Relaxed surfaces of La2Au3Sn5 (Cmc21)

Miller indices refer to the conventional cell with roughly a = 4.8 Å, b = 25.6 Å, c = 8.3 Å. A slab's termination, or an adsorbate's site, needn't be the most stable one. Unless it was free, the lattice is the bulk crystal's, which may come from another functional.

A (010) slab (12 Au, 8 La and 20 Sn atoms), relaxed in RPBE with the first 20 atoms held:
40
Lattice="-9.5901 0 0 -4.795 -8.6426 0 0 0 27.184" pbc="T T F"
Sn -11.988 -7.155 6.713
Sn -7.193 -7.155 6.713
Au -9.59 -5.391 7.139
Au -4.795 -5.391 7.139
Sn -9.59 -2.527 7.429
Sn -4.795 -2.527 7.429
Au -7.193 -1.173 7.496
Au -2.398 -1.173 7.496
Sn -9.59 -7.654 8.893
Sn -4.795 -7.654 8.893
La -11.988 -4.425 9.002
La -7.193 -4.425 9.002
Sn -7.193 -0.72 10.288
Sn -2.398 -0.72 10.288
Sn -9.59 -2.8 10.771
Sn -4.795 -2.8 10.771
Au -9.59 -5.675 10.938
Au -4.795 -5.675 10.938
Sn -11.988 -5.762 12.277
Sn -7.193 -5.762 12.277
Au -7.192 -2.937 12.297
Au -2.398 -2.937 12.297
La -9.59 -8.34 12.782
La -4.795 -8.34 12.781
La -9.59 -4.167 14.283
La -4.795 -4.167 14.283
Sn -7.193 -1.3 14.472
Sn -2.397 -1.3 14.472
Au -11.989 -6.843 14.866
Au -7.191 -6.843 14.866
Au -9.59 -1.298 15.936
Au -4.795 -1.297 15.933
Sn -9.59 -7 16.36
Sn -4.795 -7.001 16.361
Sn -7.194 -3.779 16.672
Sn -2.396 -3.779 16.672
La -7.192 -0.273 17.645
La -2.398 -0.273 17.645
Sn -9.59 -2.939 18.309
Sn -4.795 -2.94 18.306

A (021) slab with H added as an adsorbate (24 Au, 1 H, 16 La and 40 Sn atoms), relaxed in RPBE with the first 40 atoms held:
81
Lattice="9.5901 0 0 -2.3975 15.6259 0 0 0 29.3028" pbc="T T F"
Au 0 12.358 7.121
Au 4.795 12.358 7.121
Sn 2.398 6.472 7.233
Sn 7.193 6.472 7.233
Sn 2.398 10.892 7.256
Sn 7.193 10.892 7.256
Sn 0 8.733 7.745
Sn 4.795 8.733 7.745
Sn 0 15.023 7.767
Sn 4.795 15.023 7.767
Au 2.398 3.876 8.282
Au 7.193 3.876 8.282
La 0 1.834 8.534
La 4.795 1.834 8.534
Sn 0 5.568 9.063
Sn 4.795 5.568 9.063
Au 2.398 9.323 9.615
Au 7.193 9.323 9.615
Sn 2.398 14.198 9.63
Sn 7.193 14.198 9.63
La 0 11.79 10.114
La 4.795 11.79 10.114
Au 0 15.497 10.716
Au 4.795 15.497 10.716
Sn 2.398 2.606 10.777
Sn 7.193 2.606 10.777
Sn 0 8.466 11.101
Sn 4.795 8.466 11.101
Au 0 3.769 11.445
Au 4.795 3.769 11.445
La 2.398 6.082 11.512
La 7.193 6.082 11.512
Au 2.398 12.75 12.22
Au 7.193 12.75 12.22
Sn 2.398 10.01 12.607
Sn 7.193 10.01 12.607
La 0 0.79 12.861
La 4.795 0.79 12.861
Sn 0 13.817 13.032
Sn 4.795 13.817 13.032
Au -0.002 7.285 13.742
Au 4.79 7.305 13.747
Sn -0.002 4.35 14.312
Sn 4.79 4.38 14.293
Sn 0.013 10.029 14.756
Sn 4.788 10.037 14.76
Sn 2.396 2.245 14.903
Sn 7.188 2.245 14.906
Sn 2.394 6.804 15.014
Sn 7.189 6.823 15.015
La 7.188 12.602 15.437
La 2.39 12.652 15.505
Au -0.039 14.816 15.589
Au 4.822 14.812 15.591
Sn 4.79 0.672 16.205
Sn -0.01 0.694 16.296
Au 2.342 4.473 16.626
Au 7.184 4.482 16.613
Sn 2.383 9.391 16.863
Sn 7.19 9.383 16.87
La -0.006 6.977 17.442
La 4.784 7.012 17.439
Au -0.014 10.679 17.686
Au 4.788 10.673 17.682
Sn -0.007 13.434 18.076
Sn 4.792 13.43 18.076
La 2.48 1.324 18.478
La 7.098 1.325 18.486
Sn 0 3.622 18.539
Sn 4.79 3.715 18.493
Au 7.186 14.669 18.687
Au 2.391 14.585 18.812
Sn 2.378 5.213 19.492
Sn 7.205 5.211 19.478
Au 2.391 8.024 19.519
Au 7.186 8.019 19.521
H 4.797 0.491 19.651
La 2.389 11.434 19.677
La 7.184 11.449 19.671
Sn -0.012 9.215 20.244
Sn 4.791 9.221 20.247

A (021) slab with H added as an adsorbate (24 Au, 1 H, 16 La and 40 Sn atoms), relaxed in RPBE with the first 40 atoms held:
81
Lattice="9.5901 0 0 -2.3975 15.6259 0 0 0 29.3028" pbc="T T F"
Au 0 12.358 7.121
Au 4.795 12.358 7.121
Sn 2.398 6.472 7.233
Sn 7.193 6.472 7.233
Sn 2.398 10.892 7.256
Sn 7.193 10.892 7.256
Sn 0 8.733 7.745
Sn 4.795 8.733 7.745
Sn 0 15.023 7.767
Sn 4.795 15.023 7.767
Au 2.398 3.876 8.282
Au 7.193 3.876 8.282
La 0 1.834 8.534
La 4.795 1.834 8.534
Sn 0 5.568 9.063
Sn 4.795 5.568 9.063
Au 2.398 9.323 9.615
Au 7.193 9.323 9.615
Sn 2.398 14.198 9.63
Sn 7.193 14.198 9.63
La 0 11.79 10.114
La 4.795 11.79 10.114
Au 0 15.497 10.716
Au 4.795 15.497 10.716
Sn 2.398 2.606 10.777
Sn 7.193 2.606 10.777
Sn 0 8.466 11.101
Sn 4.795 8.466 11.101
Au 0 3.769 11.445
Au 4.795 3.769 11.445
La 2.398 6.082 11.512
La 7.193 6.082 11.512
Au 2.398 12.75 12.22
Au 7.193 12.75 12.22
Sn 2.398 10.01 12.607
Sn 7.193 10.01 12.607
La 0 0.79 12.861
La 4.795 0.79 12.861
Sn 0 13.817 13.032
Sn 4.795 13.817 13.032
Au -0.005 7.482 13.871
Au 4.792 7.551 13.861
Sn -0.004 4.476 14.103
Sn 4.791 4.49 14.096
Sn 0.002 10.114 14.799
Sn 4.798 10.149 14.889
Sn 2.396 2.479 14.991
Sn 7.191 2.456 14.996
Sn 2.414 6.433 14.961
Sn 7.169 6.43 14.964
La 2.395 12.683 15.47
La 7.186 12.686 15.473
Au 0.001 15.004 15.493
Au 4.789 14.888 15.594
Sn -0.018 0.782 16.246
Sn 4.803 0.788 16.255
Au 2.386 4.448 17.032
Au 7.192 4.441 17.027
Sn 2.437 9.465 16.965
Sn 7.146 9.464 16.967
La -0.004 6.992 17.323
La 4.787 7.013 17.393
Au -0.004 10.774 17.654
Au 4.79 10.898 17.763
Sn 0 13.587 17.951
Sn 4.783 13.583 18.205
La 2.385 1.465 18.466
La 7.198 1.453 18.485
Au 2.376 14.786 18.634
Au 7.202 14.766 18.62
Sn 0.002 3.783 18.922
Sn 4.79 3.751 18.859
Au 2.49 8.134 19.533
Au 7.093 8.122 19.527
Sn 2.412 5.379 19.805
Sn 7.177 5.369 19.795
La 2.084 11.685 19.857
La 7.498 11.685 19.855
Sn -0.006 9.108 20.103
Sn 4.795 9.457 20.24
H -0.005 12.227 20.757

A (021) slab with H added as an adsorbate (24 Au, 1 H, 16 La and 40 Sn atoms), relaxed in RPBE with the first 40 atoms held:
81
Lattice="9.5901 0 0 -2.3975 15.6259 0 0 0 29.3028" pbc="T T F"
Sn 0 9.248 6.521
Sn 4.795 9.248 6.521
Sn 2.398 5.313 7.092
Sn 7.193 5.313 7.092
La 2.398 11.504 7.08
La 7.193 11.504 7.08
Au 2.398 8.081 7.246
Au 7.193 8.081 7.246
Sn 0 3.701 7.925
Sn 4.795 3.701 7.925
Au 2.398 14.664 8.104
Au 7.193 14.664 8.104
La 2.398 1.413 8.295
La 7.193 1.413 8.295
Sn 0 13.517 8.753
Sn 4.795 13.517 8.753
Au 0 10.742 9.024
Au 4.795 10.742 9.024
La 0 6.975 9.392
La 4.795 6.975 9.392
Au 2.398 4.377 9.866
Au 7.193 4.377 9.866
Sn 2.398 9.374 9.882
Sn 7.193 9.374 9.882
Sn 0 0.718 10.461
Sn 4.795 0.718 10.461
La 2.398 12.601 11.288
La 7.193 12.601 11.288
Au 0 14.934 11.274
Au 4.795 14.934 11.274
Sn 2.398 2.334 11.834
Sn 7.193 2.334 11.834
Sn 2.398 6.463 11.845
Sn 7.193 6.463 11.845
Sn 0 10.059 11.892
Sn 4.795 10.059 11.892
Sn 0 4.476 12.683
Sn 4.795 4.476 12.683
Au 0 7.468 13.032
Au 4.795 7.468 13.032
Sn 0 13.574 13.694
La 0.062 0.502 13.834
La 4.735 0.506 13.838
Sn 4.797 13.691 13.762
Sn 7.193 9.656 13.899
Sn 2.404 9.654 14.025
Au 2.416 12.498 14.539
Au 7.173 12.484 14.537
Sn 7.198 2.458 15.223
La 2.401 5.968 15.173
La 7.195 5.986 15.21
Au 0.026 3.739 15.379
Au 4.776 3.737 15.379
Sn 2.399 2.388 15.722
Sn 0.001 8.157 16.033
Sn 4.793 8.165 16.019
Au -0.018 15.274 16
Au 4.802 15.447 16.08
La 0.024 11.663 16.592
La 4.768 11.659 16.613
Au 7.19 9.43 16.828
Au 2.396 9.31 17.021
Sn 2.407 14.108 17.092
Sn 7.188 14.062 17.14
Sn 0.153 5.451 17.74
Sn 4.668 5.469 17.727
La -0.211 1.767 17.982
La 5.017 1.798 17.993
Au 2.391 3.43 18.347
Au 7.203 4.405 18.289
Sn 7.212 7.29 18.812
H 7.202 2.728 18.877
Sn 0.027 15.168 18.944
Sn 4.791 14.857 19.022
Sn 7.245 10.966 19.193
Sn 0.796 8.374 19.388
Sn 4.066 8.504 19.361
Sn 2.288 11.088 19.374
Au -0.1 12.507 19.531
Au 4.826 12.152 19.626
Sn 2.448 5.71 19.915

A (021) slab with CO added as an adsorbate (24 Au, 1 C, 16 La, 1 O and 40 Sn atoms), relaxed in RPBE with the first 40 atoms held:
82
Lattice="9.5901 0 0 -2.3975 15.6259 0 0 0 29.3028" pbc="T T F"
Sn 0 9.248 6.521
Sn 4.795 9.248 6.521
Sn 2.398 5.313 7.092
Sn 7.193 5.313 7.092
La 2.398 11.504 7.08
La 7.193 11.504 7.08
Au 2.398 8.081 7.246
Au 7.193 8.081 7.246
Sn 0 3.701 7.925
Sn 4.795 3.701 7.925
Au 2.398 14.664 8.104
Au 7.193 14.664 8.104
La 2.398 1.413 8.295
La 7.193 1.413 8.295
Sn 0 13.517 8.753
Sn 4.795 13.517 8.753
Au 0 10.742 9.024
Au 4.795 10.742 9.024
La 0 6.975 9.392
La 4.795 6.975 9.392
Au 2.398 4.377 9.866
Au 7.193 4.377 9.866
Sn 2.398 9.374 9.882
Sn 7.193 9.374 9.882
Sn 0 0.718 10.461
Sn 4.795 0.718 10.461
La 2.398 12.601 11.288
La 7.193 12.601 11.288
Au 0 14.934 11.274
Au 4.795 14.934 11.274
Sn 2.398 2.334 11.834
Sn 7.193 2.334 11.834
Sn 2.398 6.463 11.845
Sn 7.193 6.463 11.845
Sn 0 10.059 11.892
Sn 4.795 10.059 11.892
Sn 0 4.476 12.683
Sn 4.795 4.476 12.683
Au 0 7.468 13.032
Au 4.795 7.468 13.032
Sn 4.806 13.636 13.721
Sn -0.004 13.69 13.753
La -0.011 0.587 13.867
La 4.817 0.591 13.865
Sn 2.396 9.653 13.877
Sn 7.193 9.66 14.055
Au 2.392 12.493 14.505
Au 7.205 12.495 14.536
La 7.193 5.94 15.206
La 2.401 5.976 15.167
Au 4.813 3.724 15.373
Au -0.011 3.754 15.37
Sn 2.39 2.479 15.697
Sn 7.209 2.415 15.753
Sn -0.017 8.133 16.001
Sn 4.814 8.136 15.998
Au 4.8 15.312 16.04
Au 0.001 15.381 16.068
La 0.008 11.628 16.592
La 4.795 11.632 16.578
Au 2.399 9.367 16.769
Au 7.19 9.291 17.029
Sn 2.4 14.055 17.048
Sn 7.203 14.035 17.088
Sn -0.033 5.442 17.788
Sn 4.83 5.443 17.785
La 4.732 1.702 18.069
La 0.072 1.655 18.157
Au 2.399 3.899 18.242
Au 7.195 3.556 18.32
Sn 2.393 7.169 18.762
Sn 0.039 14.846 19.002
Sn 4.779 14.931 18.986
Sn 2.426 10.619 19.266
Sn 7.171 11.182 19.307
Sn 5.51 8.543 19.38
Sn -0.726 8.55 19.364
Au 0.174 12.163 19.599
Au 4.615 12.259 19.568
Sn 7.194 5.843 19.857
C 0.045 0.983 20.787
O 0.029 0.739 21.912

A (021) slab with CO added as an adsorbate (24 Au, 1 C, 16 La, 1 O and 40 Sn atoms), relaxed in RPBE with the first 40 atoms held:
82
Lattice="9.5901 0 0 -2.3975 15.6259 0 0 0 29.3028" pbc="T T F"
Au 0 12.358 7.121
Au 4.795 12.358 7.121
Sn 2.398 6.472 7.233
Sn 7.193 6.472 7.233
Sn 2.398 10.892 7.256
Sn 7.193 10.892 7.256
Sn 0 8.733 7.745
Sn 4.795 8.733 7.745
Sn 0 15.023 7.767
Sn 4.795 15.023 7.767
Au 2.398 3.876 8.282
Au 7.193 3.876 8.282
La 0 1.834 8.534
La 4.795 1.834 8.534
Sn 0 5.568 9.063
Sn 4.795 5.568 9.063
Au 2.398 9.323 9.615
Au 7.193 9.323 9.615
Sn 2.398 14.198 9.63
Sn 7.193 14.198 9.63
La 0 11.79 10.114
La 4.795 11.79 10.114
Au 0 15.497 10.716
Au 4.795 15.497 10.716
Sn 2.398 2.606 10.777
Sn 7.193 2.606 10.777
Sn 0 8.466 11.101
Sn 4.795 8.466 11.101
Au 0 3.769 11.445
Au 4.795 3.769 11.445
La 2.398 6.082 11.512
La 7.193 6.082 11.512
Au 2.398 12.75 12.22
Au 7.193 12.75 12.22
Sn 2.398 10.01 12.607
Sn 7.193 10.01 12.607
La 0 0.79 12.861
La 4.795 0.79 12.861
Sn 0 13.817 13.032
Sn 4.795 13.817 13.032
Au -0.005 7.442 13.858
Au 4.789 7.533 13.859
Sn -0.007 4.452 14.119
Sn 4.797 4.489 14.103
Sn 0 10.091 14.744
Sn 4.795 10.155 14.825
Sn 7.183 2.444 14.992
Sn 2.403 2.463 14.983
Sn 2.412 6.443 14.966
Sn 7.167 6.448 14.968
La 2.378 12.681 15.48
La 7.196 12.686 15.483
Au -0.007 14.959 15.537
Au 4.789 14.908 15.569
Sn -0.013 0.79 16.244
Sn 4.792 0.774 16.249
Sn 2.404 9.434 16.929
Sn 7.163 9.447 16.94
Au 2.371 4.434 17.015
Au 7.157 4.434 17.012
La -0.011 6.967 17.346
La 4.777 6.994 17.406
Au -0.008 10.774 17.577
Au 4.774 10.838 17.676
Sn -0.008 13.536 18.069
Sn 4.791 13.556 18.129
La 2.392 1.455 18.468
La 7.186 1.457 18.475
Au 2.386 14.765 18.606
Au 7.193 14.773 18.596
Sn 4.793 3.747 18.921
Sn 0.011 3.753 18.922
Au 2.415 8.146 19.515
Au 7.118 8.112 19.494
Sn 2.406 5.382 19.775
Sn 7.198 5.36 19.776
La 2.297 11.644 19.798
La 7.333 11.626 19.838
Sn -0.035 9.231 20.115
Sn 4.783 9.374 20.194
C -0.163 11.927 21.21
O 0.831 12.249 21.831

A (010) slab with H added as an adsorbate (12 Au, 1 H, 8 La and 20 Sn atoms), relaxed in RPBE with the first 20 atoms held:
41
Lattice="-9.5901 0 0 -4.795 -8.6426 0 0 0 27.184" pbc="T T F"
Sn -11.988 -7.155 6.713
Sn -7.193 -7.155 6.713
Au -9.59 -5.391 7.139
Au -4.795 -5.391 7.139
Sn -9.59 -2.527 7.429
Sn -4.795 -2.527 7.429
Au -7.193 -1.173 7.496
Au -2.398 -1.173 7.496
Sn -9.59 -7.654 8.893
Sn -4.795 -7.654 8.893
La -11.988 -4.425 9.002
La -7.193 -4.425 9.002
Sn -7.193 -0.72 10.288
Sn -2.398 -0.72 10.288
Sn -9.59 -2.8 10.771
Sn -4.795 -2.8 10.771
Au -9.59 -5.675 10.938
Au -4.795 -5.675 10.938
Sn -11.988 -5.762 12.277
Sn -7.193 -5.762 12.277
Au -7.203 -2.895 12.325
Au -2.387 -2.895 12.325
La -9.59 -8.371 12.72
La -4.795 -8.422 12.765
La -4.795 -4.178 14.205
La -9.59 -4.209 14.258
Sn -7.073 -1.307 14.578
Sn -2.517 -1.307 14.578
Au -11.893 -6.909 14.843
Au -7.287 -6.909 14.843
Au -9.59 -1.38 15.78
Sn -4.795 -7.005 16.16
Au -4.795 -1.477 16.303
Sn -9.59 -7.204 16.429
Sn -7.136 -4.032 16.591
Sn -2.455 -4.032 16.591
La -7.552 -0.326 17.806
La -2.038 -0.326 17.806
Sn -9.59 -3.201 18.111
Sn -4.795 -3.397 18.376
H -9.59 -0.085 18.961

A (010) slab with H added as an adsorbate (12 Au, 1 H, 8 La and 20 Sn atoms), relaxed in RPBE with the first 20 atoms held:
41
Lattice="-9.5901 0 0 -4.795 -8.6426 0 0 0 27.184" pbc="T T F"
Sn -9.59 -2.853 6.279
Sn -4.795 -2.853 6.279
La -7.193 -0.191 6.993
La -2.398 -0.191 6.993
Sn -7.193 -3.689 7.929
Sn -2.398 -3.689 7.929
Sn -9.59 -7.005 8.37
Sn -4.795 -7.005 8.37
Au -9.59 -1.301 8.7
Au -4.795 -1.301 8.7
Au -11.988 -6.91 9.869
Au -7.193 -6.91 9.869
Sn -7.193 -1.261 10.149
Sn -2.398 -1.261 10.149
La -9.59 -4.181 10.337
La -4.795 -4.181 10.337
La -9.59 -8.503 12.047
La -4.795 -8.503 12.047
Au -7.193 -2.903 12.289
Au -2.398 -2.903 12.289
Sn -11.988 -5.801 12.371
Sn -7.192 -5.8 12.37
Au -9.583 -5.692 13.728
Au -4.802 -5.693 13.729
Sn -9.589 -2.773 13.966
Sn -4.796 -2.774 13.964
Sn -2.399 -0.756 14.355
Sn -7.193 -0.699 14.501
La -11.989 -4.463 15.624
La -7.191 -4.4 15.668
Sn -9.535 -7.632 15.793
Sn -4.852 -7.632 15.795
Au -2.397 -1.04 17.163
Sn -9.688 -2.562 17.279
Sn -4.696 -2.562 17.28
Au -7.193 -1.452 17.26
Au -9.519 -5.377 17.578
Au -4.865 -5.377 17.583
Sn -11.987 -7.021 17.807
Sn -7.193 -7.075 18.088
H -7.19 -0.15 18.558

A (010) slab with H added as an adsorbate (12 Au, 1 H, 8 La and 20 Sn atoms), relaxed in RPBE with the first 20 atoms held:
41
Lattice="-9.5901 0 0 -4.795 -8.6426 0 0 0 27.184" pbc="T T F"
Sn -11.988 -7.155 6.713
Sn -7.193 -7.155 6.713
Au -9.59 -5.391 7.139
Au -4.795 -5.391 7.139
Sn -9.59 -2.527 7.429
Sn -4.795 -2.527 7.429
Au -7.193 -1.173 7.496
Au -2.398 -1.173 7.496
Sn -9.59 -7.654 8.893
Sn -4.795 -7.654 8.893
La -11.988 -4.425 9.002
La -7.193 -4.425 9.002
Sn -7.193 -0.72 10.288
Sn -2.398 -0.72 10.288
Sn -9.59 -2.8 10.771
Sn -4.795 -2.8 10.771
Au -9.59 -5.675 10.938
Au -4.795 -5.675 10.938
Sn -11.988 -5.762 12.277
Sn -7.193 -5.762 12.277
Au -7.193 -2.903 12.317
Au -2.398 -2.913 12.311
La -9.594 -8.377 12.756
La -4.791 -8.377 12.756
La -9.576 -4.189 14.252
La -4.809 -4.189 14.252
Sn -7.193 -1.272 14.534
Sn -2.398 -1.307 14.524
Au -7.193 -6.893 14.844
Au -11.988 -6.856 14.867
Au -9.576 -1.388 16.017
Au -4.809 -1.388 16.017
Sn -9.579 -7.085 16.313
Sn -4.806 -7.085 16.313
Sn -2.398 -3.976 16.57
Sn -7.193 -3.869 16.62
La -2.398 -0.375 17.689
La -7.193 -0.292 17.911
Sn -9.631 -3.193 18.269
Sn -4.754 -3.193 18.269
H -11.988 -8.468 19.987

A (010) slab with CO added as an adsorbate (12 Au, 1 C, 8 La, 1 O and 20 Sn atoms), relaxed in RPBE with the first 20 atoms held:
42
Lattice="-9.5901 0 0 -4.795 -8.6426 0 0 0 27.184" pbc="T T F"
Sn -11.988 -7.155 6.713
Sn -7.193 -7.155 6.713
Au -9.59 -5.391 7.139
Au -4.795 -5.391 7.139
Sn -9.59 -2.527 7.429
Sn -4.795 -2.527 7.429
Au -7.193 -1.173 7.496
Au -2.398 -1.173 7.496
Sn -9.59 -7.654 8.893
Sn -4.795 -7.654 8.893
La -11.988 -4.425 9.002
La -7.193 -4.425 9.002
Sn -7.193 -0.72 10.288
Sn -2.398 -0.72 10.288
Sn -9.59 -2.8 10.771
Sn -4.795 -2.8 10.771
Au -9.59 -5.675 10.938
Au -4.795 -5.675 10.938
Sn -11.988 -5.762 12.277
Sn -7.193 -5.762 12.277
Au -7.193 -2.925 12.317
Au -2.384 -2.929 12.317
La -4.809 -8.373 12.717
La -9.612 -8.353 12.771
La -9.575 -4.2 14.292
La -4.774 -4.166 14.265
Sn -7.245 -1.287 14.512
Sn -2.445 -1.268 14.494
Au -11.983 -6.905 14.826
Au -7.246 -6.889 14.835
Au -9.667 -1.377 15.968
Au -4.85 -1.35 15.961
Sn -9.622 -7.014 16.341
Sn -4.807 -7.033 16.253
Sn -7.058 -3.732 16.676
Sn -2.311 -3.701 16.694
La -7.293 -0.211 17.743
La -2.453 -0.201 17.714
Sn -9.436 -3.018 18.376
Sn -4.693 -2.906 18.375
C -14.244 -8.44 19.033
O -5.641 -8.233 19.695
